Relaxed surfaces of MgC6Si4Al2 (P-3m1)

Miller indices refer to the conventional cell with roughly a = 3.2 Å, c = 15.7 Å. A slab's termination, or an adsorbate's site, needn't be the most stable one. Unless it was free, the lattice is the bulk crystal's, which may come from another functional.

A (0001) slab (2 Al, 6 C, 1 Mg and 4 Si atoms), relaxed in r2SCAN:
13
Lattice="3.1834 0 0 -1.5917 2.7569 0 0 0 28.3066" pbc="T T F"
Al 0 1.838 7.24
C 1.592 0.919 7.508
Si 1.592 0.919 9.376
C 0 1.838 10.004
Si 0 1.838 11.897
C 1.592 0.919 12.561
Mg 0 0 14.153
C 0 1.838 15.745
Si 1.592 0.919 16.41
C 1.592 0.919 18.302
Si 0 1.838 18.93
C 0 1.838 20.798
Al 1.592 0.919 21.066
